Relaxed structures: Ga3SbS4

One point defect at a time was put into Ga3SbS4: S vacancy (next to 5 Ga and 1 Sb); S-on-Ga antisite (site 1 of 2). The perfect cell has 32 atoms. Its lattice was held, and the atoms relaxed.

Ga3SbS4 (I4/mmm), relaxed in PBE (VASP):
{"group": "I4/mmm", "cell": {"a": 5.475, "c": 10.892}, "sites": [["Ga", "2b", 0, 0, 0.5], ["Ga", "4d", 0, 0.5, 0.25], ["S", "4c", 0, 0.5, 0], ["S", "4e", 0, 0, 0.2521], ["Sb", "2a", 0, 0, 0]]}

A neutral S vacancy (next to 5 Ga and 1 Sb) in Ga3SbS4 (I4/mmm), 32-atom cell, relaxed in PBE (VASP):
31
Lattice="5.4753 5.4753 0 -5.4753 5.4753 0 5.4753 0 10.8923" pbc="T T T"
Ga -2.696 2.777 0.05
Sb 0.106 0.104 0.083
Ga 2.836 2.835 0.141
S 0.102 2.897 0.184
S -2.577 5.575 0.184
Ga -0.229 2.795 2.669
S 2.902 2.9 2.711
Ga -2.679 5.245 2.669
S 2.684 8.158 2.704
Ga 5.777 5.775 2.812
S -0.289 5.184 3.119
Ga 3.219 5.379 3.14
Ga -0.095 8.693 3.14
Sb 2.594 2.592 5.527
Ga -0.224 5.25 5.55
S 2.372 5.343 5.467
S -0.13 7.845 5.467
Sb 2.627 8.101 5.586
S 8.15 5.35 5.731
S 5.352 8.148 5.731
S -0.137 5.336 7.931
S 2.619 2.617 8.155
Ga 5.43 2.739 8.236
Ga 2.741 5.429 8.236
Ga 8.27 5.425 8.211
Ga 5.427 8.268 8.211
S 5.637 5.635 8.343
S 2.831 8.304 8.266
S 8.369 5.543 10.686
S 5.545 8.367 10.686
Sb 5.604 5.602 10.855

A neutral S-on-Ga antisite (site 1 of 2) in Ga3SbS4 (I4/mmm), 32-atom cell, relaxed in PBE (VASP):
32
Lattice="5.4753 5.4753 0 -5.4753 5.4753 0 5.4753 0 10.8923" pbc="T T T"
Sb 0 5.534 -0.001
Sb 0 10.901 -0.001
S -2.741 5.505 0.07
S 2.734 5.456 0.07
S -0.023 8.218 0.083
S 0.054 2.743 0.289
S -0.008 2.743 2.307
Ga -0.024 8.218 2.631
S 2.996 2.743 2.744
Ga -2.745 5.489 2.731
Ga 2.73 5.471 2.731
S 5.46 5.165 2.801
S -0.015 5.795 2.801
S 2.439 8.218 2.783
Sb 2.722 2.743 5.415
Ga -0.022 5.486 5.389
Ga 5.453 5.475 5.389
Sb 2.689 8.218 5.404
S 2.715 5.48 5.455
S 8.19 5.48 5.455
S 5.445 8.218 5.499
S 5.444 2.743 5.626
Ga 5.449 8.218 7.939
S 2.549 2.743 8.224
Ga 5.455 2.743 8.173
S -0.011 5.307 8.228
Ga 2.724 5.481 8.177
Ga 8.199 5.48 8.177
S 5.465 5.654 8.228
S 2.896 8.218 8.274
Ga 2.76 8.218 10.876
Ga 8.192 8.218 10.877
